Relaxed structures from a DFT study of the asymmetric 27.8° grain boundary (2 -8 7)/(-10 4 1) (Σ13) in fluorite AuAl2

They can include metastable forms and reference structures, such as a clean host or a free molecule. Learned potentials proposed many of the starting structures, and made any amorphous part.

A form of the boundary (210 Al and 105 Au atoms), relaxed in r2SCAN:
315
Lattice="11.2476 0 0.0047 -4.8204 17.3802 0.0043 -3.8527 -4.0804 29.4274" pbc="T T T"
Au -1.19 6.95 0.024
Al -3.602 13.045 0.066
Al 1.194 0.855 0.274
Al -1.213 9.53 0.288
Au 1.189 3.451 0.444
Al 1.192 6.054 0.494
Al -1.217 14.714 0.582
Au 3.613 -0.052 0.671
Al 3.61 2.56 0.779
Al 1.223 11.267 0.885
Au 1.208 13.864 1.034
Al 3.571 7.756 1.06
Al 1.203 16.463 1.126
Al 6.058 4.249 1.311
Au 3.62 10.345 1.315
Au 6 6.87 1.443
Al 3.634 12.952 1.364
Al 8.441 0.79 1.669
Au 8.475 3.386 1.799
Al 8.416 5.979 1.839
Al 6.02 9.449 1.754
Al 6.082 14.657 1.926
Au 10.845 -0.106 2.087
Al -0.383 2.525 2.272
Al -0.481 7.677 2.438
Al -2.894 11.174 2.373
Au -2.789 13.772 2.481
Al -2.822 16.366 2.46
Au -0.44 10.302 2.622
Al 1.984 4.172 2.826
Au 1.909 6.788 2.877
Al -0.371 12.96 2.873
Al 4.424 0.695 3.019
Au 4.469 3.27 3.11
Al 4.31 5.835 3.051
Al 1.968 9.374 3.061
Al 2.049 14.618 3.346
Au 6.829 -0.157 3.502
Al 6.92 2.416 3.605
Al 4.412 11.012 3.674
Au 4.536 13.639 3.673
Al 6.693 7.511 3.85
Al 4.403 16.232 3.809
Al 9.258 4.096 4.216
Au -2.113 6.688 4.197
Au 6.754 10.121 4.253
Al 0.323 0.697 4.399
Al -2.064 9.344 4.411
Al 6.943 12.762 4.42
Au 0.425 3.29 4.735
Au 2.761 -0.192 4.781
Al 0.321 5.916 4.808
Al -1.943 14.568 4.838
Al 2.864 2.359 4.945
Al 0.328 11.081 4.857
Al 2.652 7.438 5.261
Al 2.947 12.726 5.325
Au 0.531 13.778 5.315
Al 0.338 16.338 5.296
Au 4.975 6.306 5.432
Al 5.396 3.719 5.483
Au 2.655 10.082 5.531
Al 5.011 9.075 5.845
Al 7.395 0.577 5.989
Al 7.472 5.682 5.97
Al 5.252 14.291 6.117
Au 9.7 -0.511 6.203
Au 7.791 3.136 6.193
Al -3.839 16.374 6.388
Al -1.169 2.066 6.465
Al -1.619 7.596 6.475
Au -1.144 10.117 6.691
Au -3.528 13.897 6.782
Al 3.465 4.732 6.905
Al 2.672 15.301 7.023
Au 0.817 7.908 7.119
Al 1.278 11.971 7.119
Al 7.38 9.41 7.199
Al 1.218 3.09 7.319
Au 4.012 2.213 7.363
Al -0.992 14.163 7.644
Al 5.489 7.251 7.707
Al -2.69 11.805 7.844
Au 3.654 12.996 7.806
Al 5.094 -0.275 7.883
Al 1.39 5.697 8.08
Au 7.911 6.933 8.197
Al 3.046 8.365 8.219
Au 0.374 0.722 8.268
Al 6.59 2.109 8.274
Al 4.552 10.621 8.442
Al 8.534 4.383 8.504
Al 6.083 13.136 8.693
Au -0.378 11.877 8.893
Au 7.538 -0.352 8.962
Al -3.554 15.661 8.96
Au 3.789 5.981 9.14
Al -0.947 7.031 9.096
Al 2.775 0.886 9.194
Al 0.54 9.503 9.313
Au -4.359 10.779 9.479
Al 4.446 3.517 9.589
Au -0.274 4.578 9.59
Al 2.103 12.098 9.723
Au -1.099 15.873 9.733
Al 3.623 14.659 9.82
Al -1.245 -0.266 9.989
Al 6.261 5.942 9.98
Al -3.486 8.455 10.264
Al 0.44 2.236 10.358
Au 6.91 3.51 10.428
Au 2.93 9.762 10.367
Al -1.993 10.929 10.591
Al -0.352 13.568 10.75
Au -5.189 14.762 10.738
Al 6.057 -1.352 10.848
Al 2.093 4.821 10.755
Al 7.692 1.153 11.106
Al 3.739 7.449 11.192
Au -1.048 8.577 11.171
Au 2.87 2.407 11.315
Al 5.34 9.862 11.329
Al -1.921 3.662 11.38
Al -4.355 12.412 11.539
Au 2.067 13.723 11.698
Al -2.726 14.915 11.666
Al -0.286 6.164 11.785
Al 3.688 0.016 11.936
Au -1.167 1.258 12.131
Au 6.162 7.489 12.07
Al 1.322 8.775 12.16
Al 5.297 2.56 12.278
Al 2.908 11.341 12.431
Al 6.923 5.045 12.601
Au -1.952 12.582 12.568
Al 4.503 13.818 12.62
Au 2.091 6.361 12.836
Al -0.336 -1.088 12.858
Au 6.104 0.174 12.936
Al -2.671 7.624 12.965
Al 1.264 1.42 13.107
Al -1.098 10.191 13.248
Al 2.881 3.944 13.436
Au 5.324 11.458 13.376
Au -1.911 5.186 13.523
Al 0.475 12.737 13.524
Au 2.104 -0.951 13.774
Al 4.507 6.514 13.823
Al 2.079 15.215 13.805
Al 8.503 0.308 13.961
Al 6.121 9.085 14.104
Al -1.134 2.813 14.227
Au 1.314 10.368 14.214
Au 5.292 4.095 14.387
Al -3.521 11.597 14.38
Al 0.471 5.335 14.564
Au -1.92 -2.035 14.715
Al -1.915 14.105 14.659
Al 4.502 -0.795 14.771
Al 2.116 7.975 14.866
Au -2.705 9.215 15.044
Al 6.108 1.713 15.05
Au 1.273 2.942 15.216
Al 3.72 10.498 15.204
Al -3.534 4.225 15.326
Al -5.917 13.003 15.469
Al 0.508 -1.904 15.626
Al -1.92 6.796 15.608
Au 0.483 14.262 15.657
Al 2.111 0.574 15.906
Au 4.497 8.125 15.907
Al -0.295 9.367 15.995
Au -2.737 1.852 16.054
Al 3.684 3.12 16.183
Al 1.323 11.891 16.324
Al 5.258 5.686 16.465
Au -3.518 13.137 16.495
Au 0.496 6.95 16.595
Al 2.923 14.398 16.573
Al -1.916 -0.507 16.811
Al -4.337 8.265 16.83
Au 4.539 0.729 16.862
Al -0.321 1.97 17
Al -2.71 10.75 17.153
Al 1.265 4.535 17.271
Au 3.754 12.052 17.3
Au -3.575 5.822 17.361
Al -1.101 13.295 17.495
Al 2.873 7.147 17.646
Au 0.52 -0.413 17.732
Al 5.313 -1.604 17.765
Al 6.942 0.899 17.891
Al -2.754 3.449 18.101
Al 4.508 9.649 18.05
Au -0.283 10.904 18.115
Al -1.152 5.862 18.238
Au 3.635 4.733 18.26
Al -5.105 12.158 18.324
Al -3.47 14.663 18.582
Au 7.775 -1.451 18.693
Al 2.939 -0.258 18.681
Al 0.494 8.489 18.675
Al 4.58 2.381 18.84
Au -4.324 9.8 19.002
Au -0.343 3.549 19.064
Al 2.147 11.074 19.072
Al 6.072 4.855 19.167
Al 3.831 13.576 19.442
Al -3.675 7.369 19.451
Al -1.037 -1.348 19.61
Au 3.686 -2.562 19.698
Al 0.484 1.212 19.707
Au 2.86 8.732 19.841
Al -1.859 9.794 19.841
Au 6.945 2.532 19.952
Al 2.047 3.807 20.118
Al -0.189 12.424 20.237
Al 3.534 6.28 20.335
Au -1.202 7.33 20.291
Al 6.141 -2.35 20.47
Au 2.965 1.433 20.538
Au -4.951 13.662 20.469
Al -3.496 0.175 20.738
Al -5.948 8.927 20.926
Al -1.965 2.689 20.989
Al -0.459 4.946 21.212
Au -5.324 6.377 21.234
Al -4.003 11.202 21.157
Au 2.213 12.588 21.162
Al 1.196 7.613 21.351
Al -2.508 13.585 21.547
Au -1.067 0.314 21.624
Al 5.277 1.506 21.587
Al -2.903 6.059 21.723
Al 3.579 -0.853 21.787
Al 1.368 10.221 22.112
Au -1.426 11.098 22.067
Al -4.794 3.901 22.232
Al 1.308 1.34 22.312
Au 1.77 5.402 22.312
Al -0.086 -1.99 22.408
Al -0.879 8.578 22.526
Au 6.114 -0.586 22.649
Au 3.731 3.194 22.74
Al 6.426 -3.063 23.043
Al 4.205 5.714 22.955
Al 3.755 11.245 22.966
Au -5.205 10.175 23.237
Au -7.113 13.822 23.227
Al -2.665 -0.98 23.314
Al -4.808 12.734 23.442
Al -4.885 7.629 23.461
Al -2.424 4.236 23.585
Au -0.068 3.228 23.9
Al -2.809 9.592 23.947
Au -2.389 7.004 23.998
Al 2.249 -3.027 24.134
Au 2.055 -0.468 24.115
Al -0.36 0.584 24.105
Al -0.066 5.872 24.169
Al -0.277 10.951 24.486
Al 4.53 -1.257 24.592
Al 2.259 2.23 24.573
Al 2.266 7.394 24.623
Au -0.174 13.502 24.65
Au 2.162 10.021 24.695
Al -4.357 0.548 25.01
Al 4.651 3.967 25.019
Al 2.263 12.613 25.031
Au -4.167 3.189 25.177
Au 4.7 6.623 25.233
Al -6.671 9.215 25.215
Al -1.816 -2.921 25.621
Al -4.106 5.799 25.581
Au -1.95 -0.328 25.757
Al -1.826 2.298 25.756
Al -4.333 10.894 25.825
Au -4.242 13.468 25.928
Al 0.538 -1.307 26.085
Au -1.882 10.041 26.32
Al 0.618 3.936 26.369
Al -1.723 7.476 26.38
Al -1.837 12.615 26.411
Al 2.958 0.351 26.558
Au 0.678 6.522 26.554
Al 0.603 9.139 26.605
Au 3.027 3.009 26.809
Au 5.376 -0.462 26.949
Al 5.408 -3.056 26.971
Al 3.068 5.634 26.993
Al 5.481 2.136 27.058
Al 2.969 10.785 27.159
Au -8.259 13.417 27.344
Al -3.495 -1.347 27.504
Al -5.829 7.332 27.592
Au -5.888 9.925 27.631
Al -3.434 3.862 27.677
Al -5.854 12.52 27.761
Au -3.413 6.44 27.987
Al -1.047 0.358 28.067
Au -1.033 2.965 28.115
Al -3.471 9.062 28.12
Al 1.384 -3.152 28.304
Au 1.378 -0.553 28.396
Al -0.984 5.554 28.371
Al 1.363 2.044 28.545
Al -1.023 10.751 28.652
Al 3.804 -1.403 28.848
Au -1.027 13.363 28.76
Al 1.395 7.257 28.936
Au 1.398 9.86 28.986
Al 3.8 3.78 29.143
Al 1.393 12.455 29.157
Al 6.189 0.265 29.365
Au 3.777 6.36 29.406

A form of the boundary (210 Al and 105 Au atoms), relaxed in r2SCAN:
315
Lattice="11.2476 0 0.0074 -4.8204 17.3802 -0.0015 -3.5173 -4.0476 29.2899" pbc="T T T"
Au -1.181 6.939 0.001
Al -3.629 13.057 0.048
Al 1.194 0.846 0.269
Al -1.218 9.527 0.337
Au 1.219 3.441 0.423
Al 1.198 6.042 0.463
Au 3.626 -0.043 0.647
Al -1.22 14.729 0.574
Al 3.651 2.565 0.743
Al 1.187 11.256 0.92
Al 3.591 7.758 1.047
Au 1.174 13.85 1.078
Al 1.201 16.451 1.157
Al 6.086 4.264 1.282
Au 3.602 10.346 1.315
Au 6.027 6.894 1.419
Al 3.603 12.95 1.382
Al 8.428 0.759 1.699
Au 8.489 3.362 1.796
Al 8.429 5.966 1.804
Al 6.006 9.469 1.765
Al 6.011 14.661 1.951
Au 10.834 -0.112 2.107
Al -0.357 2.52 2.258
Al -0.461 7.671 2.417
Al -2.874 11.178 2.375
Au -2.8 13.789 2.42
Al -2.825 16.38 2.421
Au -0.442 10.298 2.717
Al 2.033 4.156 2.791
Au 1.932 6.764 2.832
Al -0.402 12.909 2.912
Al 4.457 0.7 2.994
Al 4.345 5.839 3.025
Al 1.942 9.336 3.019
Au 4.514 3.273 3.076
Al 2.015 14.586 3.408
Au 6.83 -0.202 3.563
Al 6.959 2.37 3.614
Al 4.331 11.038 3.671
Au 4.41 13.655 3.722
Al 6.726 7.541 3.831
Al 4.4 16.269 3.913
Al 9.292 4.076 4.188
Au -2.097 6.671 4.151
Al 6.86 12.898 4.198
Au 6.724 10.193 4.282
Al 0.354 0.712 4.406
Al -2.084 9.32 4.433
Au 2.781 -0.186 4.721
Au 0.478 3.303 4.707
Al 0.345 5.897 4.722
Al -1.955 14.578 4.761
Al 2.908 2.353 4.914
Al 0.421 11.094 5.034
Al 2.712 7.327 5.227
Au 0.47 13.713 5.339
Al 0.308 16.312 5.289
Al 5.454 3.676 5.447
Au 5.06 6.259 5.402
Au 2.694 9.943 5.413
Al 2.815 12.596 5.486
Al 7.54 5.641 5.941
Al 5.042 9.009 5.872
Al 7.48 0.439 6.044
Al 5.216 14.452 6.061
Au 7.836 3.08 6.151
Au 9.878 -0.365 6.268
Al -1.482 7.497 6.412
Al -3.718 16.338 6.366
Al -1.082 2.188 6.499
Al 6.208 11.65 6.5
Au -1.072 10.014 6.721
Au -3.52 13.852 6.722
Al 3.569 4.727 6.896
Au 0.937 7.991 7.073
Au 4.104 2.209 7.312
Al 1.31 3.175 7.29
Al -3.703 9.33 7.259
Al 1.856 14.297 7.549
Al -1.032 14.347 7.614
Al 5.644 7.194 7.667
Au 4.039 12.865 7.711
Al 5.148 -0.307 7.831
Al -2.471 11.819 7.786
Al 1.535 5.778 8.036
Au 0.535 0.755 8.214
Al 6.69 2.037 8.226
Au -3.181 6.877 8.175
Al 3.177 8.323 8.187
Al 8.675 4.324 8.442
Al 4.784 10.5 8.497
Au -0.045 12.109 8.557
Au 7.634 -0.586 8.696
Al -4.934 13.185 8.859
Al -0.775 7.093 9.039
Al -3.435 15.725 8.956
Au 3.938 5.98 9.115
Al 2.914 0.924 9.179
Al 0.712 9.652 9.17
Al 4.574 3.513 9.538
Au -0.132 4.607 9.517
Au -4.088 10.784 9.518
Al 2.323 12.101 9.538
Al 3.829 14.591 9.721
Al -1.164 -0.282 9.839
Au -1.004 15.917 9.753
Al 6.404 5.912 9.952
Al -3.282 8.44 10.231
Al 0.582 2.268 10.293
Au 3.098 9.772 10.307
Au 7.046 3.455 10.353
Al -1.651 11.018 10.411
Al -0.146 13.597 10.632
Al 2.23 4.838 10.704
Al 6.22 -1.37 10.76
Au -5.023 14.825 10.756
Al 7.811 1.065 10.936
Al 3.92 7.462 11.147
Au -0.833 8.661 11.076
Au 3.001 2.435 11.28
Al -1.787 3.671 11.292
Al 5.528 9.864 11.3
Al -4.152 12.437 11.54
Au 2.264 13.695 11.606
Al -0.121 6.215 11.706
Al -2.56 14.935 11.66
Al 3.833 0.052 11.913
Au -1.056 1.252 12.001
Au 6.344 7.487 12.024
Al 1.506 8.802 12.099
Al 5.438 2.556 12.22
Al 3.1 11.351 12.357
Al 7.078 5.026 12.532
Au -1.73 12.596 12.452
Al 4.668 13.819 12.576
Al -0.174 -1.047 12.831
Au 2.255 6.388 12.777
Au 6.258 0.169 12.855
Al -2.466 7.666 12.878
Al 1.384 1.428 13.036
Al -0.894 10.218 13.175
Au 5.51 11.469 13.338
Al 3.03 3.966 13.383
Au -1.752 5.208 13.426
Al 0.68 12.728 13.432
Al 2.258 15.215 13.7
Au 2.26 -0.921 13.75
Al 4.679 6.522 13.775
Al 8.649 0.315 13.874
Al -0.989 2.821 14.117
Al 6.303 9.09 14.056
Au 1.525 10.382 14.159
Au 5.442 4.094 14.328
Al -3.315 11.626 14.306
Al 0.624 5.346 14.48
Au -1.749 -2.022 14.646
Al -1.741 14.116 14.57
Al 4.671 -0.78 14.723
Al 2.305 7.989 14.813
Al 6.244 1.709 14.986
Au -2.513 9.241 14.965
Au 1.405 2.954 15.134
Al -3.373 4.246 15.237
Al 3.918 10.514 15.176
Al -5.72 13.02 15.419
Al -1.75 6.813 15.518
Au 0.669 14.256 15.543
Al 0.672 -1.879 15.593
Al 2.249 0.607 15.861
Au 4.681 8.127 15.867
Al -0.101 9.37 15.91
Au -2.581 1.867 15.955
Al 3.823 3.118 16.118
Al 1.546 11.908 16.257
Al 5.396 5.669 16.415
Au -3.329 13.167 16.437
Au 0.674 6.948 16.516
Al 3.103 14.382 16.461
Al -1.739 -0.483 16.717
Au 4.66 0.74 16.841
Al -4.148 8.31 16.761
Al -0.171 1.985 16.935
Al -2.509 10.78 17.072
Al 1.423 4.533 17.194
Au -3.414 5.848 17.269
Au 3.985 12.084 17.292
Al -0.904 13.284 17.38
Al 5.489 -1.599 17.633
Al 3.05 7.12 17.587
Au 0.665 -0.36 17.686
Al 7.081 0.898 17.752
Al -2.598 3.471 17.992
Al 4.716 9.665 18.001
Au -0.072 10.901 18.013
Al -0.99 5.873 18.145
Au 3.762 4.675 18.217
Al -4.882 12.271 18.357
Au 7.952 -1.489 18.537
Al -3.29 14.706 18.533
Al 0.699 8.497 18.589
Al 3.075 -0.261 18.66
Al 4.581 2.317 18.882
Au -4.117 9.88 18.94
Au -0.169 3.564 18.986
Al 2.347 11.067 19
Al 6.211 4.896 19.061
Al -3.475 7.424 19.341
Au 3.933 -2.582 19.54
Al 4.093 13.618 19.454
Al -0.9 -1.255 19.572
Al 0.606 1.234 19.755
Au 7.017 2.552 19.774
Au 3.062 8.729 19.776
Al -1.645 9.822 19.755
Al 2.217 3.684 20.122
Al 0.015 12.412 20.113
Au -1.009 7.356 20.178
Al 6.364 -2.389 20.336
Al 3.704 6.243 20.254
Al 7.863 0.151 20.433
Au -4.704 13.922 20.597
Au 2.975 1.227 20.736
Al -1.855 2.836 20.796
Al -5.746 9.012 20.851
Al -0.248 5.013 21.106
Au 6.11 6.459 21.118
Al -3.761 11.299 21.066
Au 2.394 12.58 21.078
Al 1.394 7.557 21.256
Al 5.4 1.516 21.507
Al -2.219 13.643 21.462
Au -1.11 0.471 21.582
Al -2.715 6.141 21.626
Al 1.073 -0.961 21.744
Al 3.961 -1.012 21.679
Al 6.633 4.006 22.034
Al 1.619 10.16 22.002
Au -1.175 11.127 21.98
Au 1.992 5.344 22.219
Al -0.64 8.608 22.397
Au 6.45 -0.517 22.571
Au 4.001 3.321 22.572
Al -3.279 1.685 22.792
Al 4.011 11.148 22.793
Al 6.648 -3.003 22.927
Al 4.411 5.838 22.881
Au -6.948 13.7 23.024
Au -4.907 10.255 23.141
Al -2.286 -1.116 23.232
Al -4.551 12.897 23.249
Al -2.113 4.326 23.421
Al -4.611 7.694 23.351
Al 0.114 0.74 23.806
Al -2.525 9.66 23.845
Au 0.236 3.393 23.879
Au -2.131 7.077 23.891
Al 2.621 -2.977 24.004
Au 2.459 -0.378 23.954
Al 0.217 6.008 24.066
Al 2.508 2.242 24.258
Al 0.021 10.983 24.379
Al 4.884 -1.243 24.532
Al 2.584 7.438 24.571
Au 2.451 10.033 24.585
Au 0.148 13.522 24.571
Al 5.013 4.016 24.86
Al 2.575 12.623 24.886
Au -3.795 3.143 25.01
Al -3.931 0.438 25.094
Au 5.027 6.665 25.142
Al -6.363 9.26 25.105
Al -1.471 -2.933 25.379
Al -3.797 5.794 25.462
Au -1.481 -0.32 25.571
Al -1.402 2.298 25.622
Al -4.03 10.966 25.679
Au -3.901 13.538 25.73
Al 0.914 -1.25 25.885
Au -1.585 10.063 26.217
Al 0.987 3.999 26.273
Al -1.416 7.496 26.268
Al -1.528 12.635 26.299
Al 3.331 0.426 26.38
Au 0.997 6.571 26.461
Al 0.896 9.18 26.502
Au 3.371 3.037 26.576
Al 5.754 -3.045 26.871
Au 5.729 -0.454 26.872
Al 5.803 2.158 26.917
Al 3.39 5.664 26.876
Al 3.286 10.816 27.035
Au -7.905 13.447 27.185
Al -3.082 -1.325 27.342
Al -3.076 3.866 27.528
Al -5.5 7.369 27.489
Au -5.559 9.973 27.496
Al -5.499 12.577 27.593
Al -0.674 0.386 27.911
Au -3.098 6.441 27.874
Au -0.672 2.989 27.978
Al -3.156 9.072 28.01
Al 1.729 -3.116 28.135
Au 1.755 -0.514 28.214
Al -0.661 5.578 28.246
Al 1.742 2.079 28.373
Al -0.722 10.77 28.549
Au -0.697 13.379 28.646
Al 4.149 -1.394 28.719
Al 1.732 7.294 28.829
Au 1.71 9.895 28.87
Al 4.147 3.809 28.955
Al 1.735 12.49 29.024
Al -4.69 0.279 29.237
Au 4.11 6.396 29.291

A form of the boundary (210 Al and 105 Au atoms), relaxed in r2SCAN:
315
Lattice="11.2476 0 0.0017 -4.8204 17.3802 0.0004 4.5458 -7.7299 29.4557" pbc="T T T"
Al 2.061 13.039 0.051
Au 4.397 6.934 0.193
Al 6.847 0.847 0.269
Al 4.421 9.534 0.276
Au 6.803 3.472 0.374
Al 6.809 6.068 0.599
Al 4.436 14.745 0.601
Au 9.247 -0.041 0.703
Al 9.21 2.563 0.804
Al 6.818 11.243 0.815
Au 6.842 13.846 0.982
Al -2.008 7.762 1.148
Al -4.408 16.465 1.128
Au -2.009 10.352 1.214
Al 0.371 4.275 1.36
Al -2.01 12.948 1.363
Au 0.422 6.877 1.551
Al 0.421 9.482 1.619
Al 2.81 0.744 1.686
Au 2.745 3.36 1.769
Al 0.468 14.655 1.946
Al 5.136 2.429 2.012
Al 2.797 5.945 1.974
Au 5.262 -0.148 2.073
Al 2.844 11.181 2.189
Au 2.856 13.787 2.445
Al 5.161 7.651 2.579
Au 5.22 10.26 2.641
Al 2.873 16.376 2.567
Al 7.564 4.182 2.743
Al 5.239 12.873 2.78
Au 7.584 6.829 3.004
Al 10.038 0.673 3.089
Au 10 3.289 3.148
Al 7.625 9.47 3.053
Al -1.257 5.895 3.233
Al -3.613 14.632 3.283
Au 1.212 -0.175 3.538
Al -1.157 11.126 3.547
Al 1.156 2.38 3.6
Au -1.152 13.706 3.678
Al 1.257 7.64 3.881
Al -1.201 16.287 3.865
Au 1.262 10.229 3.973
Al 3.538 3.975 4.145
Al 1.271 12.789 4.218
Au 5.91 2.968 4.331
Au 3.602 6.573 4.432
Al 6.089 0.376 4.481
Al 3.656 9.244 4.475
Al 6.038 5.769 4.832
Al 8.364 2.282 4.906
Al 3.518 14.512 4.878
Al 5.997 11.06 4.978
Au 8.528 -0.28 5.056
Au 5.957 13.674 5.121
Al 8.372 7.931 5.276
Al -2.89 12.913 5.311
Al 10.9 -1.17 5.354
Al -0.547 4.104 5.418
Au -0.557 6.77 5.527
Au 8.444 10.422 5.495
Al -0.484 9.386 5.654
Al 4.186 1.799 5.909
Al 1.689 5.601 5.924
Au 1.88 2.953 6.045
Al -0.359 14.051 6.1
Al 1.846 0.196 6.233
Au 4.462 -0.715 6.273
Al 2.02 10.748 6.435
Al 6.502 3.822 6.588
Al 8.351 5.757 6.555
Au 2.016 13.388 6.749
Au 4.547 9.967 6.783
Al 4.424 12.732 6.924
Al 7.043 -1.29 6.986
Au 8.978 3.395 7.197
Al 4.002 5.159 7.154
Au 7.689 14.827 7.209
Al 9.42 0.821 7.322
Al 5.42 7.547 7.326
Al 7.081 9.859 7.607
Au 0.725 8.795 7.736
Al -2.465 12.353 7.85
Al 0.171 3.856 8.013
Au 4.762 2.844 8.117
Au 7.862 7.504 8.336
Al -1.212 15.183 8.277
Au 0.64 1.352 8.397
Al 1.525 6.455 8.409
Al 5.292 0.348 8.507
Al 3.107 8.908 8.62
Au -0.092 12.81 8.71
Al 7.223 2.552 8.904
Al 4.833 11.246 9
Al 6.187 13.741 8.955
Al 1.345 -0.951 9.236
Au 7.783 0.059 9.219
Al 8.774 5.144 9.192
Au 3.947 6.585 9.321
Al -0.958 7.706 9.33
Al 2.412 12.864 9.492
Al 2.99 1.672 9.601
Al 0.722 10.46 9.633
Au 7.239 11.473 9.718
Al 8.664 -2.165 10.033
Au -0.065 5.352 10.089
Al 10.22 0.408 10.214
Al 4.651 4.259 10.157
Al 6.357 6.605 10.227
Au 3.764 -0.734 10.308
Al 7.964 9.103 10.407
Al -1.621 11.726 10.607
Al 0.646 2.898 10.654
Au 3.102 10.521 10.65
Au 7.119 4.189 10.923
Al -0.157 14.237 10.906
Au 11.039 -1.989 10.995
Al 2.299 5.557 11.096
Al 6.215 -0.69 11.189
Al 3.922 8.14 11.38
Au -0.879 9.336 11.372
Al 7.86 1.72 11.479
Al 5.585 10.559 11.608
Au 7.07 -3.076 11.839
Au 3 3.134 11.755
Al 7.114 13.069 11.785
Al 9.555 4.358 11.854
Al 2.197 -1.798 12.058
Al -0.089 6.964 12.127
Au 6.37 8.189 12.268
Al 3.805 0.76 12.395
Au 10.263 1.914 12.388
Al 1.5 9.5 12.416
Al 5.459 3.23 12.689
Al 3.092 12.01 12.719
Au -1.725 13.236 12.73
Al 9.481 -2.925 12.866
Al 7.129 5.805 12.963
Al 11.063 -0.433 13.108
Au 2.304 7.132 13.147
Al 8.777 8.344 13.217
Au 6.242 0.832 13.301
Al 1.384 2.117 13.488
Al -0.894 10.881 13.469
Au 5.52 12.132 13.653
Al 0.664 13.367 13.715
Al 3.058 4.718 13.798
Au 9.555 5.948 13.898
Al 7.07 -1.53 13.973
Al 4.732 7.238 14.07
Au 2.19 -0.265 14.161
Al 8.672 0.974 14.237
Al 6.355 9.761 14.346
Al 10.288 3.513 14.524
Au 1.49 11.04 14.513
Al 7.943 12.276 14.595
Au 5.489 4.826 14.728
Al 3.035 -2.624 14.86
Au 9.487 -1.388 14.943
Al 0.689 6.14 14.931
Al 4.623 -0.109 15.109
Al 2.305 8.678 15.218
Au 8.787 9.917 15.294
Al 6.245 2.414 15.386
Al 3.907 11.182 15.482
Au 1.422 3.705 15.558
Al 10.314 -3.715 15.741
Al 7.919 4.935 15.658
Au 5.457 -2.48 15.803
Al 11.871 -1.229 15.987
Al 9.594 7.535 15.968
Al 2.2 1.308 16.239
Au 4.736 8.82 16.154
Au 8.673 2.521 16.308
Al -0.086 10.085 16.348
Al 3.848 3.847 16.493
Al 1.497 12.577 16.589
Au 12.703 -3.583 16.726
Al 7.885 -2.358 16.736
Al 5.518 6.423 16.766
Al 9.477 0.153 17.04
Au 0.715 7.738 17.068
Al 7.173 8.892 17.061
Au 4.607 1.463 17.188
Al 11.067 2.688 17.328
Al 8.781 11.451 17.398
Al 1.422 5.294 17.602
Au 3.907 12.729 17.616
Al 3.863 -3.416 17.671
Au 7.978 6.518 17.701
Al 5.393 -0.907 17.847
Al 3.118 7.932 17.977
Au 11.857 0.317 18.083
Al 7.055 1.512 18.076
Al 4.763 10.342 18.266
Al 8.679 4.095 18.36
Al 11.135 -4.585 18.549
Au 3.859 5.463 18.532
Au -0.061 11.641 18.461
Al 12.598 -2.074 18.849
Au 7.875 -0.869 18.805
Al 10.332 6.754 18.801
Al 3.014 0.549 19.049
Au 7.213 10.386 19.147
Al 4.62 3.047 19.229
Al 0.758 9.244 19.242
Al 6.326 5.394 19.299
Au 11.043 4.3 19.366
Al 2.314 11.817 19.422
Au 3.739 -1.821 19.738
Al 10.256 -0.808 19.822
Al 7.988 7.98 19.854
Al 8.566 -3.212 19.964
Al 11.936 1.946 20.126
Au 7.03 3.067 20.135
Au 3.195 9.593 20.237
Al 9.632 10.603 20.219
Al 2.203 4.508 20.264
Al 4.791 -4.089 20.501
Al 6.144 -1.594 20.455
Al 3.755 7.1 20.552
Au 11.069 -3.158 20.746
Al 7.871 0.744 20.836
Al 5.685 9.304 20.949
Al 9.452 3.197 21.046
Au 3.116 2.148 21.119
Au 10.337 8.3 21.058
Al 12.189 -5.531 21.179
Au 6.215 6.809 21.339
Al 10.806 5.796 21.442
Al 13.443 -2.701 21.605
Au 10.252 0.858 21.719
Al 3.896 -0.207 21.848
Al 5.558 2.105 22.129
Al 1.557 8.831 22.133
Au 3.289 -5.175 22.246
Al 6.976 4.494 22.301
Au 1.999 6.257 22.259
Al 6.554 -3.08 22.531
Al 3.934 10.942 22.47
Au 8.961 -3.736 22.706
Au 6.431 -0.314 22.673
Al 2.626 3.895 22.9
Al 4.476 5.83 22.867
Al 8.957 -1.096 23.021
Al 9.132 9.457 23.223
Au 6.516 10.367 23.183
Al 11.336 -4.399 23.355
Au 9.097 6.7 23.41
Al 9.288 4.051 23.532
Al 6.792 7.853 23.547
Al 11.461 0.266 23.802
Au 11.535 2.882 23.929
Au 2.533 -0.77 23.96
Al 11.524 5.548 24.038
Al 13.868 -3.26 24.145
Al 0.078 10.822 24.101
Al 2.606 1.722 24.18
Au 5.02 -4.022 24.334
Au 2.449 9.933 24.4
Al 4.981 -1.408 24.477
Al 2.613 7.37 24.549
Al 7.46 -4.86 24.577
Al 4.939 3.883 24.624
Al 7.321 0.408 24.98
Au 7.375 3.079 25.024
Al 4.889 9.277 24.975
Au 5.067 6.684 25.124
Al 9.707 -3.137 25.238
Al 7.44 5.677 25.311
Au 9.715 -0.576 25.483
Al 12.178 -6.635 25.59
Al 9.72 2.012 25.574
Au 12.129 -4.054 25.777
Al 12.134 -1.474 25.908
Al 9.822 7.272 25.855
Au 9.766 9.827 25.917
Al 14.59 -4.98 26.172
Al 12.234 3.758 26.222
Au 0.978 6.363 26.308
Al 3.352 0.182 26.402
Al 0.94 8.979 26.366
Au 3.394 2.824 26.451
Al 5.739 -3.221 26.675
Al 3.413 5.47 26.712
Au 5.758 -0.608 26.814
Al 8.105 -6.724 26.889
Al 5.817 2.001 26.877
Au 8.121 -4.135 27.011
Al 8.133 -1.529 27.267
Al 5.841 7.223 27.444
Au 5.715 9.8 27.383
Al 10.509 -5.003 27.509
Al 8.18 3.708 27.482
Au 8.233 6.292 27.687
Al 10.556 0.17 27.836
Al 8.167 8.908 27.769
Au 10.556 2.775 27.904
Al 12.988 -3.295 28.092
Al 10.606 5.378 28.096
Au 12.986 -0.7 28.242
Al 15.386 -6.813 28.328
Al 12.986 1.89 28.308
Au 4.136 -4.194 28.473
Al 4.159 -1.591 28.64
Al 1.767 7.089 28.651
Au 1.73 9.693 28.752
Al 6.541 -5.092 28.855
Al 4.168 3.584 28.856
Au 4.174 6.18 29.082
Al 6.556 0.118 29.179
Al 4.13 8.805 29.187
Au 6.58 2.718 29.262
Al 8.916 -3.387 29.404
